Relaxed structures from a DFT study of these cases:
- the reaction SiMe3(NMe2) → SiMe3* + NMe2* (SiMe3(NMe2) = (dimethylamino)trimethylsilane) on amorphous Ta2O5 with 4.7 OH per nm²
- the reaction O-H* + SiMe3(NMe2) → O-SiMe3* + HNMe2 (SiMe3(NMe2) = (dimethylamino)trimethylsilane) on amorphous Ta2O5 with 4.7 OH per nm²
- (dimethylamino)trimethylsilane adsorbed on amorphous Ta2O5 with 4.7 OH per nm²
- the reaction SiMe3(NMe2) → SiC5H15N(H)* (in which the surface's O-H bond parts, with what it took from the surface in brackets; SiMe3(NMe2) = (dimethylamino)trimethylsilane) on amorphous Ta2O5 with 4.7 OH per nm²

They can include metastable forms and reference structures, such as a clean host or a free molecule. Learned potentials proposed many of the starting structures, and made any amorphous part.

A slab (C5H27NO66SiTa24), relaxed in r2SCAN+rVV10 with the first 49 atoms held:
124
Lattice="11.1278 0 0 -0.443 11.4116 0 0 0 32.5" pbc="T T F"
H 3.724 9.519 6
H 2.882 7.387 6.176
O 2.842 9.295 6.318
O 2.924 6.495 6.567
H 0.595 9.244 6.573
H 1.854 0.684 7.546
O 0.745 9.534 7.479
H 6.773 5.905 7.679
O 9.882 7.999 7.74
O 7.698 6.181 7.752
O 4.599 10.292 7.785
O 2.536 0.328 8.125
O 4.84 5.154 8.054
Ta 2.679 9.712 8.248
Ta 3.183 6.081 8.387
O 7.596 0.341 8.471
O 9.711 10.951 8.577
H 5.228 4.592 8.747
O 1.61 5.16 8.701
O 10.525 2.332 8.774
O 10.202 5.142 8.752
Ta 9.133 6.652 8.841
O 3.209 7.957 8.753
Ta 5.841 0.005 9.033
O 1.934 2.64 8.963
Ta 10.502 9.309 9.037
O 4.866 1.625 9.154
Ta 9.224 1.087 9.33
Ta 0.372 3.85 9.551
O 7.918 2.576 9.663
O 1.227 9.526 9.707
Ta 3.028 1.444 9.814
O 8.508 8.423 9.819
O 3.427 10.754 9.916
O -0.254 7.551 10.128
O 3.652 5.792 10.381
O 8.093 5.994 10.474
O 5.946 4.169 10.618
O 5.814 10.594 10.649
Ta 7.89 4.029 10.814
O 9.86 3.814 10.904
O 9.649 0.663 11.041
O 5.704 8.032 10.97
O 10.435 9.963 11.014
O 1.763 1.004 11.234
O 3.557 2.826 11.165
O 1.224 3.877 11.188
Ta 7.494 7.897 11.373
O 2.809 8.551 11.393
Ta 0.814 8.43 11.546
Ta 4.333 4.616 11.55
Ta 4.351 9.561 11.654
Ta -0.204 11.406 12.207
O 1.229 6.762 12.416
O -0.047 2.034 12.536
O 7.729 9.409 12.461
O 8.013 3.529 12.593
Ta 1.963 2.687 12.703
O 10.215 8.108 12.733
O 0.978 9.963 12.735
O 3.678 11.138 12.662
O 5.388 5.499 12.891
Ta 10.057 3.599 12.957
O 2.943 4.572 12.959
O 9.972 5.44 12.976
O 7.711 6.817 13.004
O 4.87 8.957 13.345
O 1.589 0.841 13.692
O 9.733 11.111 13.706
O 3.52 2.264 13.768
O 0.8 3.927 13.806
Ta 1.774 5.828 14.001
Ta 9.677 7.007 14.087
O 3.14 7.097 14.195
Ta 8.245 10.122 14.153
O 6.774 11.284 14.248
Ta 3.383 0.369 14.267
Ta 6.527 5.911 14.317
O 9.444 3.142 14.74
O 0.175 6.643 14.916
O 8.662 8.454 14.984
Ta 4.085 8.463 15.132
O 2.978 9.989 15.067
O 8.373 5.648 15.156
O 6.329 4.244 15.26
O 5.735 7.197 15.296
O 4.932 0.748 15.457
H 1.104 2.571 15.545
H 0.206 10.047 15.509
H 0.192 1.072 15.702
O 2.298 5.268 15.841
Ta 8.072 3.751 15.862
Ta 6.615 0.309 16.069
O 5.505 9.646 16.136
C 0.914 1.721 16.196
O 8.093 10.737 16.178
O 7.437 2.011 16.262
H 1.655 4.824 16.4
H 1.044 8.804 16.424
N 2.181 1 16.482
H 3.334 2.779 16.531
H 6.178 9.048 16.485
C 0.432 9.702 16.521
H 3.032 6.789 16.699
O 3.392 7.7 16.742
H 8.47 10.241 16.908
H 10.622 9.41 17.001
H 0.474 2.104 17.125
C 3.057 1.963 17.201
H 3.964 1.476 17.547
Si 1.313 10.997 17.533
O 8.625 4.208 17.616
H 3.657 10.21 17.692
O 6.435 0.136 17.982
H 2.531 2.388 18.066
H 8.513 3.645 18.386
C 2.845 10.387 18.394
H 5.551 10.835 18.449
H 10.713 0.411 18.492
C 0.579 0.17 18.876
H 2.628 9.432 18.877
H 3.171 11.097 19.158
H 0.95 1.038 19.427
H 0.02 10.769 19.599

A slab (C5H27NO66SiTa24), relaxed in r2SCAN+rVV10 with the first 49 atoms held:
124
Lattice="11.1278 0 0 -0.443 11.4116 0 0 0 32.5" pbc="T T F"
H 3.724 9.519 6
H 2.882 7.387 6.176
O 2.842 9.295 6.318
O 2.924 6.495 6.567
H 0.595 9.244 6.573
H 1.854 0.684 7.546
O 0.745 9.534 7.479
H 6.773 5.905 7.679
O 9.882 7.999 7.74
O 7.698 6.181 7.752
O 4.599 10.292 7.785
O 2.536 0.328 8.125
O 4.84 5.154 8.054
Ta 2.679 9.712 8.248
Ta 3.183 6.081 8.387
O 7.596 0.341 8.471
O 9.711 10.951 8.577
H 5.228 4.592 8.747
O 1.61 5.16 8.701
O 10.525 2.332 8.774
O 10.202 5.142 8.752
Ta 9.133 6.652 8.841
O 3.209 7.957 8.753
Ta 5.841 0.005 9.033
O 1.934 2.64 8.963
Ta 10.502 9.309 9.037
O 4.866 1.625 9.154
Ta 9.224 1.087 9.33
Ta 0.372 3.85 9.551
O 7.918 2.576 9.663
O 1.227 9.526 9.707
Ta 3.028 1.444 9.814
O 8.508 8.423 9.819
O 3.427 10.754 9.916
O -0.254 7.551 10.128
O 3.652 5.792 10.381
O 8.093 5.994 10.474
O 5.946 4.169 10.618
O 5.814 10.594 10.649
Ta 7.89 4.029 10.814
O 9.86 3.814 10.904
O 9.649 0.663 11.041
O 5.704 8.032 10.97
O 10.435 9.963 11.014
O 1.763 1.004 11.234
O 3.557 2.826 11.165
O 1.224 3.877 11.188
Ta 7.494 7.897 11.373
O 2.809 8.551 11.393
Ta 0.811 8.429 11.539
Ta 4.324 4.612 11.552
Ta 4.386 9.505 11.605
Ta -0.206 11.398 12.222
O 1.219 6.762 12.4
O 7.695 9.378 12.471
O 3.813 11.211 12.498
O -0.023 2.022 12.578
O 8.017 3.502 12.585
Ta 1.963 2.716 12.72
O 10.194 8.084 12.683
O 0.972 9.969 12.746
O 2.911 4.609 12.946
O 5.358 5.519 12.895
Ta 10.048 3.59 12.961
O 9.967 5.422 13
O 7.685 6.796 13.002
O 4.807 8.97 13.342
O 3.603 2.316 13.671
O 9.689 11.142 13.694
O 1.682 0.876 13.787
O 0.798 3.917 13.852
Ta 1.727 5.846 14.014
Ta 3.569 0.412 14.075
Ta 9.625 7.034 14.057
O 6.6 11.283 14.119
O 3.043 7.159 14.247
Ta 8.157 10.215 14.191
Ta 6.471 5.951 14.331
O 9.407 3.173 14.745
O 0.129 6.698 14.909
O 8.651 8.49 14.937
O 2.916 10.087 14.996
Ta 4 8.546 15.138
O 6.286 4.269 15.25
O 8.325 5.684 15.178
O 5.632 7.223 15.296
O 4.891 0.782 15.446
H 0.317 10.719 15.594
O 2.304 5.277 15.827
H 0.051 8.978 15.829
Ta 8.028 3.787 15.855
Ta 6.648 0.309 16.029
H 10.668 1.549 16.083
O 5.444 9.67 16.128
O 7.986 10.772 16.083
O 7.415 2.038 16.256
H 1.862 4.539 16.253
C 0.266 9.92 16.33
H 6.14 9.077 16.438
H 1.253 1.612 16.48
H 2.926 6.952 16.772
O 3.271 7.864 16.781
H 1.219 9.819 16.846
H 9.409 10.402 16.805
C 0.249 1.656 16.908
H 0.103 2.656 17.328
N 10.316 10.219 17.321
H 9.742 8.21 17.55
O 8.562 4.214 17.635
O 6.351 0.159 17.944
Si 11.109 0.385 18.225
C 10.062 9.037 18.183
H 5.461 10.816 18.33
H 8.331 3.632 18.364
H 8.686 0.719 18.661
H -0.148 8.762 18.702
H 1.914 11.21 18.651
H 9.277 9.27 18.9
C 1.494 0.077 19.258
C 9.604 0.728 19.255
H 9.71 1.719 19.707
H 1.755 0.999 19.784
H 0.895 10.716 20.014
H 9.481 0.017 20.074

A slab (C5H27NO66SiTa24), relaxed in r2SCAN+rVV10 with the first 49 atoms held:
124
Lattice="11.1278 0 0 -0.443 11.4116 0 0 0 32.5" pbc="T T F"
H 3.724 9.519 6
H 2.882 7.387 6.176
O 2.842 9.295 6.318
O 2.924 6.495 6.567
H 0.595 9.244 6.573
H 1.854 0.684 7.546
O 0.745 9.534 7.479
H 6.773 5.905 7.679
O 9.882 7.999 7.74
O 7.698 6.181 7.752
O 4.599 10.292 7.785
O 2.536 0.328 8.125
O 4.84 5.154 8.054
Ta 2.679 9.712 8.248
Ta 3.183 6.081 8.387
O 7.596 0.341 8.471
O 9.711 10.951 8.577
H 5.228 4.592 8.747
O 1.61 5.16 8.701
O 10.525 2.332 8.774
O 10.202 5.142 8.752
Ta 9.133 6.652 8.841
O 3.209 7.957 8.753
Ta 5.841 0.005 9.033
O 1.934 2.64 8.963
Ta 10.502 9.309 9.037
O 4.866 1.625 9.154
Ta 9.224 1.087 9.33
Ta 0.372 3.85 9.551
O 7.918 2.576 9.663
O 1.227 9.526 9.707
Ta 3.028 1.444 9.814
O 8.508 8.423 9.819
O 3.427 10.754 9.916
O -0.254 7.551 10.128
O 3.652 5.792 10.381
O 8.093 5.994 10.474
O 5.946 4.169 10.618
O 5.814 10.594 10.649
Ta 7.89 4.029 10.814
O 9.86 3.814 10.904
O 9.649 0.663 11.041
O 5.704 8.032 10.97
O 10.435 9.963 11.014
O 1.763 1.004 11.234
O 3.557 2.826 11.165
O 1.224 3.877 11.188
Ta 7.494 7.897 11.373
O 2.809 8.551 11.393
Ta 0.814 8.427 11.548
Ta 4.332 4.616 11.551
Ta 4.348 9.569 11.655
Ta -0.202 11.405 12.206
O 1.234 6.761 12.42
O -0.049 2.033 12.535
O 7.726 9.402 12.47
O 8.01 3.526 12.591
Ta 1.962 2.687 12.703
O 10.221 8.103 12.735
O 0.979 9.963 12.732
O 3.677 11.14 12.66
O 5.388 5.497 12.889
Ta 10.052 3.593 12.955
O 2.939 4.578 12.955
O 9.973 5.433 12.969
O 7.717 6.812 13.002
O 4.886 8.975 13.355
O 1.587 0.841 13.69
O 9.737 11.103 13.706
O 3.515 2.268 13.766
O 0.796 3.924 13.811
Ta 1.77 5.823 14.008
Ta 9.676 6.996 14.083
O 3.114 7.121 14.218
Ta 8.256 10.113 14.162
O 6.787 11.296 14.246
Ta 3.378 0.368 14.274
Ta 6.535 5.906 14.313
O 9.421 3.123 14.731
O 0.167 6.617 14.926
O 8.681 8.445 14.987
O 2.969 9.986 15.047
Ta 4.095 8.468 15.126
O 6.33 4.228 15.247
O 8.372 5.638 15.161
O 5.736 7.195 15.276
O 4.927 0.759 15.454
H 1.113 2.57 15.539
H 0.2 10.036 15.486
H 0.188 1.08 15.693
O 2.339 5.255 15.829
Ta 8.055 3.716 15.865
Ta 6.606 0.28 16.056
C 0.914 1.722 16.19
O 5.459 9.69 16.19
O 8.112 10.731 16.167
O 7.424 1.99 16.32
H 1.764 4.707 16.37
H 1.055 8.795 16.387
N 2.173 0.988 16.478
C 0.431 9.683 16.493
H 3.356 2.748 16.552
H 3.106 6.805 16.743
O 3.454 7.718 16.768
H 8.414 10.168 16.883
H 5.799 9.243 16.973
H 10.623 9.376 16.969
H 0.474 2.107 17.118
C 3.051 1.934 17.215
Si 1.287 10.981 17.525
H 3.944 1.43 17.575
O 8.647 4.211 17.598
H 8.899 5.107 17.834
H 3.678 10.324 17.792
O 6.518 0.024 17.988
H 2.518 2.364 18.073
H 10.65 0.383 18.408
C 2.798 10.39 18.427
H 6.977 0.633 18.572
C 0.506 0.155 18.825
H 2.613 9.388 18.821
H 3.037 11.05 19.264
H 0.849 1.03 19.381
H -0.066 10.757 19.551

A slab (C5H27NO66SiTa24), relaxed in r2SCAN+rVV10 with the first 49 atoms held:
124
Lattice="11.1278 0 0 -0.443 11.4116 0 0 0 32.5" pbc="T T F"
H 3.724 9.519 6
H 2.882 7.387 6.176
O 2.842 9.295 6.318
O 2.924 6.495 6.567
H 0.595 9.244 6.573
H 1.854 0.684 7.546
O 0.745 9.534 7.479
H 6.773 5.905 7.679
O 9.882 7.999 7.74
O 7.698 6.181 7.752
O 4.599 10.292 7.785
O 2.536 0.328 8.125
O 4.84 5.154 8.054
Ta 2.679 9.712 8.248
Ta 3.183 6.081 8.387
O 7.596 0.341 8.471
O 9.711 10.951 8.577
H 5.228 4.592 8.747
O 1.61 5.16 8.701
O 10.525 2.332 8.774
O 10.202 5.142 8.752
Ta 9.133 6.652 8.841
O 3.209 7.957 8.753
Ta 5.841 0.005 9.033
O 1.934 2.64 8.963
Ta 10.502 9.309 9.037
O 4.866 1.625 9.154
Ta 9.224 1.087 9.33
Ta 0.372 3.85 9.551
O 7.918 2.576 9.663
O 1.227 9.526 9.707
Ta 3.028 1.444 9.814
O 8.508 8.423 9.819
O 3.427 10.754 9.916
O -0.254 7.551 10.128
O 3.652 5.792 10.381
O 8.093 5.994 10.474
O 5.946 4.169 10.618
O 5.814 10.594 10.649
Ta 7.89 4.029 10.814
O 9.86 3.814 10.904
O 9.649 0.663 11.041
O 5.704 8.032 10.97
O 10.435 9.963 11.014
O 1.763 1.004 11.234
O 3.557 2.826 11.165
O 1.224 3.877 11.188
Ta 7.494 7.897 11.373
O 2.809 8.551 11.393
Ta 4.332 4.614 11.548
Ta 0.817 8.44 11.544
Ta 4.354 9.563 11.65
Ta 0.23 0 12.209
O 1.236 6.772 12.419
O -0.045 2.035 12.529
O 7.727 9.408 12.463
O 8.01 3.537 12.593
Ta 1.971 2.679 12.714
O 10.22 8.105 12.728
O 0.979 9.982 12.732
O 3.671 11.128 12.654
O 5.389 5.507 12.876
Ta 10.055 3.592 12.958
O 2.946 4.551 12.966
O 9.994 5.432 12.986
O 7.724 6.815 12.999
O 4.916 8.954 13.324
O 3.534 2.222 13.744
O 9.709 11.111 13.695
O 1.557 0.868 13.754
O 0.805 3.912 13.828
Ta 1.768 5.817 13.991
Ta 9.682 7.008 14.084
O 3.189 7.038 14.151
Ta 8.231 10.122 14.154
Ta 3.355 0.322 14.269
Ta 6.539 5.901 14.299
O 6.753 11.286 14.251
O 9.415 3.11 14.721
O 0.18 6.667 14.913
O 2.945 9.892 14.919
O 8.684 8.462 14.987
O 8.372 5.626 15.145
Ta 4.095 8.416 15.085
O 6.316 4.221 15.217
O 5.765 7.184 15.293
O 4.875 0.701 15.481
H 0.272 0.454 15.77
Ta 8.041 3.727 15.845
O 2.288 5.338 15.843
H 0.54 3.091 15.888
H 0.536 10.251 15.928
Ta 6.579 0.284 16.064
O 5.48 9.63 16.119
H 3.948 3.143 16.185
O 8.068 10.724 16.179
O 7.392 1.992 16.265
H 1.634 4.897 16.391
C 0.431 11.227 16.41
H 6.144 9.027 16.476
N 2.221 0.399 16.616
H 2.996 6.816 16.68
O 3.399 7.71 16.72
H 8.427 10.207 16.904
C 0.59 2.867 16.953
H 2.584 9.902 17.086
H 10.85 2.249 17.198
C 3.723 2.934 17.23
H -0.085 11.08 17.37
Si 2.146 1.993 17.486
H 0.466 3.796 17.521
C 2.507 10.889 17.529
O 8.526 4.219 17.609
H 4.562 2.382 17.662
H 3.505 11.276 17.73
H 3.653 3.893 17.75
O 6.431 0.087 17.985
H 8.439 3.645 18.374
H 5.683 10.713 18.44
H 1.971 10.784 18.476
C 1.942 1.709 19.33
H 1.09 1.069 19.575
H 2.831 1.286 19.799
H 1.76 2.682 19.798

A slab (C5H27NO66SiTa24), relaxed in r2SCAN+rVV10 with the first 49 atoms held:
124
Lattice="11.1278 0 0 -0.443 11.4116 0 0 0 32.5" pbc="T T F"
H 3.724 9.519 6
H 2.882 7.387 6.176
O 2.842 9.295 6.318
O 2.924 6.495 6.567
H 0.595 9.244 6.573
H 1.854 0.684 7.546
O 0.745 9.534 7.479
H 6.773 5.905 7.679
O 9.882 7.999 7.74
O 7.698 6.181 7.752
O 4.599 10.292 7.785
O 2.536 0.328 8.125
O 4.84 5.154 8.054
Ta 2.679 9.712 8.248
Ta 3.183 6.081 8.387
O 7.596 0.341 8.471
O 9.711 10.951 8.577
H 5.228 4.592 8.747
O 1.61 5.16 8.701
O 10.525 2.332 8.774
O 10.202 5.142 8.752
Ta 9.133 6.652 8.841
O 3.209 7.957 8.753
Ta 5.841 0.005 9.033
O 1.934 2.64 8.963
Ta 10.502 9.309 9.037
O 4.866 1.625 9.154
Ta 9.224 1.087 9.33
Ta 0.372 3.85 9.551
O 7.918 2.576 9.663
O 1.227 9.526 9.707
Ta 3.028 1.444 9.814
O 8.508 8.423 9.819
O 3.427 10.754 9.916
O -0.254 7.551 10.128
O 3.652 5.792 10.381
O 8.093 5.994 10.474
O 5.946 4.169 10.618
O 5.814 10.594 10.649
Ta 7.89 4.029 10.814
O 9.86 3.814 10.904
O 9.649 0.663 11.041
O 5.704 8.032 10.97
O 10.435 9.963 11.014
O 1.763 1.004 11.234
O 3.557 2.826 11.165
O 1.224 3.877 11.188
Ta 7.494 7.897 11.373
O 2.809 8.551 11.393
Ta 0.82 8.418 11.54
Ta 4.321 4.611 11.552
Ta 4.384 9.514 11.601
Ta -0.2 11.393 12.22
O 1.23 6.734 12.378
O 7.715 9.374 12.468
O 3.815 11.232 12.487
O -0.033 2.017 12.576
O 8.008 3.503 12.583
Ta 1.952 2.72 12.719
O 10.237 8.085 12.726
O 0.987 9.969 12.735
O 5.367 5.512 12.896
Ta 10.043 3.587 12.96
O 2.911 4.62 12.95
O 9.95 5.426 13.002
O 7.698 6.806 13.009
O 4.818 9.001 13.339
O 3.587 2.344 13.702
O 9.704 11.132 13.699
O 1.687 0.879 13.771
O 0.777 3.924 13.818
Ta 1.714 5.849 14.023
Ta 3.578 0.429 14.069
Ta 9.634 7.022 14.074
O 6.62 11.283 14.113
O 2.965 7.266 14.218
Ta 8.171 10.21 14.195
Ta 6.474 5.96 14.33
O 9.397 3.177 14.742
O 0.146 6.643 14.945
O 8.652 8.478 14.941
O 2.909 10.129 15.011
Ta 3.978 8.572 15.12
O 8.322 5.688 15.187
O 6.273 4.287 15.27
O 5.596 7.221 15.271
O 4.914 0.802 15.429
H 0.335 10.716 15.597
O 2.43 5.176 15.737
H 3.159 4.552 15.796
Ta 8.024 3.79 15.861
H 0.011 8.998 15.909
Ta 6.658 0.306 16.025
H 10.788 1.626 16
O 5.45 9.684 16.115
O 8.001 10.775 16.082
O 7.42 2.041 16.259
H 1.373 1.603 16.395
H 6.128 9.082 16.446
C 0.262 9.953 16.367
C 0.376 1.725 16.82
H 2.966 6.974 16.791
O 3.299 7.886 16.79
H 9.422 10.506 16.823
H 1.215 9.844 16.882
H 0.306 2.753 17.188
N 10.328 10.33 17.348
O 8.557 4.218 17.638
H 9.687 8.354 17.667
O 6.36 0.165 17.94
Si 0.042 0.525 18.183
C 10.04 9.196 18.261
H 5.471 10.824 18.332
H 8.402 3.598 18.356
H 8.754 0.956 18.57
H 1.943 11.279 18.667
H -0.178 8.913 18.788
H 9.268 9.487 18.971
C 9.663 0.96 19.178
C 1.527 0.201 19.252
H 9.803 1.963 19.591
H 1.817 1.135 19.742
H 9.5 0.288 20.023
H 0.891 10.879 20.036

A slab (C5H27NO66SiTa24), relaxed in r2SCAN+rVV10 with the first 49 atoms held:
124
Lattice="11.1278 0 0 -0.443 11.4116 0 0 0 32.5" pbc="T T F"
H 3.724 9.519 6
H 2.882 7.387 6.176
O 2.842 9.295 6.318
O 2.924 6.495 6.567
H 0.595 9.244 6.573
H 1.854 0.684 7.546
O 0.745 9.534 7.479
H 6.773 5.905 7.679
O 9.882 7.999 7.74
O 7.698 6.181 7.752
O 4.599 10.292 7.785
O 2.536 0.328 8.125
O 4.84 5.154 8.054
Ta 2.679 9.712 8.248
Ta 3.183 6.081 8.387
O 7.596 0.341 8.471
O 9.711 10.951 8.577
H 5.228 4.592 8.747
O 1.61 5.16 8.701
O 10.525 2.332 8.774
O 10.202 5.142 8.752
Ta 9.133 6.652 8.841
O 3.209 7.957 8.753
Ta 5.841 0.005 9.033
O 1.934 2.64 8.963
Ta 10.502 9.309 9.037
O 4.866 1.625 9.154
Ta 9.224 1.087 9.33
Ta 0.372 3.85 9.551
O 7.918 2.576 9.663
O 1.227 9.526 9.707
Ta 3.028 1.444 9.814
O 8.508 8.423 9.819
O 3.427 10.754 9.916
O -0.254 7.551 10.128
O 3.652 5.792 10.381
O 8.093 5.994 10.474
O 5.946 4.169 10.618
O 5.814 10.594 10.649
Ta 7.89 4.029 10.814
O 9.86 3.814 10.904
O 9.649 0.663 11.041
O 5.704 8.032 10.97
O 10.435 9.963 11.014
O 1.763 1.004 11.234
O 3.557 2.826 11.165
O 1.224 3.877 11.188
Ta 7.494 7.897 11.373
O 2.809 8.551 11.393
Ta 4.332 4.614 11.548
Ta 0.817 8.441 11.543
Ta 4.354 9.563 11.651
Ta 0.231 0 12.208
O 1.235 6.772 12.417
O -0.045 2.035 12.529
O 7.727 9.408 12.462
O 8.01 3.537 12.592
Ta 1.971 2.68 12.715
O 10.219 8.104 12.727
O 0.979 9.982 12.732
O 3.671 11.129 12.654
O 5.39 5.505 12.877
Ta 10.054 3.592 12.956
O 2.946 4.551 12.966
O 9.993 5.432 12.986
O 7.723 6.815 12.999
O 4.916 8.954 13.324
O 3.534 2.224 13.745
O 9.709 11.112 13.695
O 1.559 0.869 13.753
O 0.805 3.913 13.827
Ta 1.767 5.819 13.989
Ta 9.68 7.008 14.084
O 3.189 7.039 14.152
Ta 8.231 10.123 14.153
Ta 3.356 0.323 14.27
Ta 6.539 5.899 14.3
O 6.754 11.288 14.251
O 9.414 3.109 14.721
O 0.18 6.667 14.912
O 2.946 9.893 14.921
O 8.683 8.463 14.987
O 8.373 5.627 15.149
Ta 4.095 8.417 15.086
O 6.319 4.221 15.221
O 5.763 7.183 15.293
O 4.876 0.703 15.482
H 0.272 0.447 15.762
Ta 8.046 3.727 15.848
O 2.29 5.339 15.841
H 0.54 3.086 15.864
H 0.538 10.246 15.926
Ta 6.58 0.285 16.065
O 5.482 9.63 16.119
H 3.951 3.138 16.191
O 8.068 10.723 16.179
O 7.393 1.993 16.267
H 1.641 4.885 16.384
C 0.43 11.223 16.405
H 6.146 9.026 16.472
N 2.218 0.398 16.614
H 2.995 6.816 16.681
O 3.398 7.71 16.721
C 0.587 2.867 16.93
H 8.425 10.2 16.901
H 2.582 9.904 17.093
H 10.848 2.248 17.175
C 3.72 2.931 17.235
H -0.089 11.079 17.364
Si 2.137 1.994 17.478
H 0.46 3.798 17.494
C 2.504 10.892 17.531
O 8.544 4.212 17.611
H 4.554 2.374 17.672
H 3.502 11.28 17.731
H 3.652 3.891 17.755
O 6.433 0.085 17.985
H 8.475 3.631 18.372
H 5.679 10.711 18.439
H 1.967 10.792 18.479
C 1.902 1.722 19.32
H 1.047 1.082 19.552
H 2.782 1.306 19.812
H 1.706 2.698 19.772

A slab (C3H20O66SiTa24), relaxed in r2SCAN+rVV10 with the first 49 atoms held:
114
Lattice="11.1278 0 0 -0.443 11.4116 0 0 0 32.5" pbc="T T F"
H 3.724 9.519 6
H 2.882 7.387 6.176
O 2.842 9.295 6.318
O 2.924 6.495 6.567
H 0.595 9.244 6.573
H 1.854 0.684 7.546
O 0.745 9.534 7.479
H 6.773 5.905 7.679
O 9.882 7.999 7.74
O 7.698 6.181 7.752
O 4.599 10.291 7.785
O 2.536 0.328 8.125
O 4.84 5.154 8.054
Ta 2.679 9.712 8.248
Ta 3.183 6.081 8.387
O 7.596 0.341 8.471
O 9.711 10.951 8.577
H 5.228 4.593 8.747
O 1.61 5.16 8.701
O 10.525 2.332 8.774
O 10.202 5.142 8.752
Ta 9.133 6.652 8.841
O 3.209 7.957 8.753
Ta 5.841 0.005 9.033
O 1.934 2.64 8.963
Ta 10.502 9.309 9.037
O 4.866 1.625 9.154
Ta 9.224 1.087 9.33
Ta 0.371 3.85 9.551
O 7.918 2.576 9.663
O 1.227 9.525 9.707
Ta 3.028 1.444 9.814
O 8.508 8.423 9.819
O 3.427 10.754 9.916
O -0.254 7.551 10.129
O 3.652 5.793 10.381
O 8.093 5.995 10.474
O 5.946 4.169 10.618
O 5.814 10.594 10.649
Ta 7.89 4.029 10.814
O 9.86 3.814 10.904
O 9.649 0.663 11.041
O 5.704 8.032 10.97
O 10.435 9.963 11.014
O 1.763 1.004 11.234
O 3.557 2.826 11.165
O 1.224 3.877 11.188
Ta 7.494 7.897 11.373
O 2.809 8.551 11.393
Ta 4.326 4.611 11.549
Ta 0.81 8.429 11.545
Ta 4.379 9.509 11.612
Ta -0.21 11.406 12.217
O 1.22 6.762 12.407
O 7.701 9.411 12.464
O 3.762 11.197 12.515
O -0.044 2.033 12.561
O 8.01 3.51 12.589
Ta 1.952 2.715 12.716
O 10.2 8.1 12.711
O 0.992 9.984 12.724
O 5.366 5.524 12.882
Ta 10.038 3.593 12.984
O 2.922 4.591 12.952
O 9.962 5.433 12.988
O 7.691 6.827 12.993
O 4.824 8.991 13.344
O 3.568 2.272 13.679
O 9.696 11.112 13.692
O 1.617 0.869 13.77
O 0.794 3.924 13.843
Ta 1.748 5.837 14.014
Ta 3.463 0.362 14.081
Ta 9.653 7.018 14.08
O 3.078 7.143 14.216
Ta 8.191 10.157 14.159
O 6.692 11.295 14.248
Ta 6.48 5.964 14.319
O 9.411 3.191 14.768
O 0.149 6.664 14.915
O 8.65 8.486 14.962
O 2.891 10.053 15.011
O 8.32 5.692 15.135
Ta 3.996 8.526 15.146
O 6.277 4.3 15.264
O 5.674 7.254 15.285
O 4.808 0.776 15.469
O 2.337 5.277 15.821
Ta 8.006 3.784 15.872
Ta 6.517 0.348 16.068
O 5.409 9.687 16.14
O 7.35 2.034 16.236
O 7.987 10.745 16.176
H 1.871 4.587 16.3
H 6.093 9.093 16.474
H 2.99 6.864 16.756
O 3.348 7.772 16.769
H 8.391 10.301 16.926
H 8.423 7.442 17.304
O 8.487 4.317 17.59
H 5.838 5.966 17.814
O 6.337 0.151 17.971
H 9.936 6.984 18.084
C 8.859 7.08 18.239
H 5.452 10.828 18.4
Si 8.085 5.466 18.748
C 6.23 5.604 18.769
H 5.761 4.64 18.978
H 8.698 7.838 19.012
H 5.898 6.306 19.539
H 9.848 4.738 20.313
C 8.762 4.844 20.36
H 8.34 3.868 20.608
H 8.527 5.529 21.177
